Relaxed structures: R-3m RbErO2(10-11) on P4mm BaTiO3(110)

2 cells of RbErO2(10-11) on 2 of BaTiO3(110), with [01-1-1] along [1-11]; the film is strained by +4.4% and −3.0% in the plane and −0.3% along its normal. The learned potential PET-MAD placed the film on the substrate, for up to three pairs of terminations. DFT then relaxed up to 6 Å on each side of the interface, with the rest of the substrate held and the rest of the film rigid, and the same atoms of each slab alone.

The interface (14 Ba, 14 Er, 70 O, 14 Rb and 14 Ti atoms), relaxed in r2SCAN+rVV10:
126
Lattice="4.0379 5.6231 0 -4.0379 5.6231 0 0 0 56" pbc="T T F"
O -2.065 7.019 7.174
O 1.973 7.019 7.174
Ba -0.002 5.618 8.195
Ba -0.002 11.241 8.195
O -0.074 2.929 8.357
Ti -1.979 8.215 8.438
Ti 2.059 8.215 8.438
O -0.074 8.552 8.357
O -2.082 4.353 9.681
O 1.956 4.353 9.681
O -2.053 7.079 9.845
O 1.985 7.079 9.845
O -0.091 5.612 11.148
O 3.947 5.612 11.148
Ba 0.016 2.79 11.194
Ti -1.935 5.542 11.151
Ti 2.103 5.542 11.151
Ba 0.016 8.413 11.194
O -2.063 4.217 12.576
O 1.974 4.217 12.576
O -2.064 7.029 12.576
O 1.974 7.029 12.576
Ti -1.951 2.812 13.982
O -0.085 2.812 13.982
Ba -4.025 5.623 13.982
Ba 0.013 5.623 13.982
Ti -1.951 8.435 13.982
O -0.085 8.435 13.982
O -2.063 4.217 15.388
O 1.974 4.217 15.388
O -2.064 7.029 15.388
O 1.974 7.029 15.388
Ba 0.013 2.812 16.794
Ti -1.951 5.623 16.794
O -0.085 5.623 16.794
Ti 2.087 5.623 16.794
O 3.953 5.623 16.794
Ba 0.013 8.435 16.794
O -2.063 4.217 18.2
O 1.974 4.217 18.2
O -2.064 7.029 18.2
O 1.974 7.029 18.2
Ti -1.951 2.812 19.605
O -0.085 2.812 19.605
Ba -4.025 5.623 19.605
Ba 0.013 5.623 19.605
Ti -1.951 8.435 19.605
O -0.085 8.435 19.605
O -2.063 4.225 21.039
O 1.977 4.227 20.99
O -2.067 7.055 21.025
O 1.971 7.055 21.004
Ba 0.017 2.819 22.426
Ti 2.079 5.537 22.404
O -0.085 5.648 22.411
Ba 0.008 8.441 22.368
O 3.946 5.636 22.451
Ti -1.926 5.687 22.457
O 1.927 4.276 23.747
O -2.059 7.023 23.839
O 1.966 6.98 23.884
O -2.048 4.303 23.954
O -0.05 8.588 24.997
Ti 2.003 8.34 25.072
Ba -3.989 5.656 25.197
O -0.158 2.822 25.257
Ba 0.03 5.597 25.36
Ti -1.82 8.489 25.381
O 2.164 4.361 26.495
O 1.579 7.682 26.746
O -1.755 7.287 26.785
Rb -0.127 2.546 27.764
O -0.064 5.276 28.077
Er 0.034 7.396 28.413
Er 1.945 4.815 28.654
O -0.199 9.474 29.341
O 2.002 6.783 29.479
Rb -1.527 4.074 30.004
Rb 0.628 0.957 30.191
O 1.234 4.051 30.645
O -0.747 6.91 30.654
Er 1.209 6.24 31.527
Er -0.804 8.991 31.47
O 3.249 5.545 32.304
O 1.225 8.368 32.317
Rb -0.089 2.799 32.963
Rb -2.108 5.61 32.963
O 0.56 5.724 33.628
O -1.459 8.536 33.628
Er 2.606 5.055 34.424
Er 0.587 7.866 34.424
O 2.632 7.192 35.221
O 0.613 10.004 35.221
Rb -0.753 4.494 35.886
Rb -2.771 7.305 35.886
O 1.916 4.607 36.551
O -0.103 7.419 36.551
Er 1.942 6.749 37.347
Er -0.077 9.561 37.347
O -0.051 0.452 38.144
O -2.07 3.264 38.144
Rb 0.603 3.377 38.809
Rb -1.416 6.188 38.809
O 1.252 6.302 39.474
O -0.767 9.114 39.474
Er 3.298 5.633 40.27
Er 1.279 8.444 40.27
O -0.714 2.147 41.067
O -2.733 4.959 41.067
Rb -0.061 5.072 41.732
Rb -2.08 7.883 41.732
O 2.654 5.132 42.42
O 0.635 7.945 42.412
Er 2.656 7.295 43.215
Er 0.641 10.088 43.217
O 0.69 1.018 44.012
O -1.311 3.857 44.038
Rb 1.377 4.045 45.02
Rb -0.635 6.846 44.963
O 2.048 6.849 45.348
O 0.047 9.598 45.37
Er 0.069 0.578 46.052
Er -1.866 3.45 46.121
O -0.006 2.567 46.995
O -2.096 5.473 46.996
Rb -2.086 7.559 48.692

The strained slab of R-3m RbErO2(10-11) alone (14 Er, 28 O and 14 Rb atoms), relaxed in r2SCAN+rVV10:
56
Lattice="4.0379 5.6231 0 -4.0379 5.6231 0 0 0 35.84" pbc="T T F"
Rb -0.24 3.024 6.984
O -0.007 5.25 8.415
O -2.12 8.161 8.433
Er 1.86 4.529 9.327
Er -0.256 7.273 9.256
O 1.867 6.748 9.968
O -0.134 9.486 9.997
Rb 0.547 1.036 10.367
Rb -1.488 3.873 10.411
O 1.242 4.091 11.321
O -0.794 6.871 11.291
Er 1.27 6.254 12.107
Er -0.746 9.047 12.108
O 3.275 5.572 12.88
O 1.255 8.382 12.889
Rb -0.054 2.827 13.542
Rb -2.073 5.639 13.542
O 0.595 5.752 14.207
O -1.424 8.564 14.207
Er 2.641 5.083 15.003
Er 0.622 7.895 15.003
O 2.667 7.221 15.8
O 0.648 10.032 15.8
Rb -0.718 4.522 16.465
Rb -2.737 7.334 16.465
O 1.95 4.636 17.13
O -0.069 7.447 17.13
Er 1.977 6.778 17.926
Er -0.042 9.589 17.926
O -0.016 0.481 18.723
O -2.035 3.292 18.723
Rb 0.638 3.405 19.389
Rb -1.381 6.217 19.389
O 1.287 6.33 20.053
O -0.732 9.142 20.053
Er 3.332 5.661 20.849
Er 1.313 8.473 20.849
O -0.68 2.175 21.646
O -2.699 4.987 21.646
Rb -0.026 5.1 22.312
Rb -2.045 7.911 22.312
O 2.689 5.16 23
O 0.669 7.973 22.992
Er 2.691 7.324 23.794
Er 0.676 10.117 23.796
O 0.725 1.047 24.591
O -1.276 3.885 24.617
Rb -0.6 6.875 25.543
Rb 1.412 4.074 25.599
O 2.083 6.877 25.927
O 0.082 9.627 25.949
Er 0.104 0.606 26.631
Er -1.831 3.478 26.701
O 0.028 2.595 27.574
O -2.062 5.502 27.576
Rb -2.051 7.587 29.271
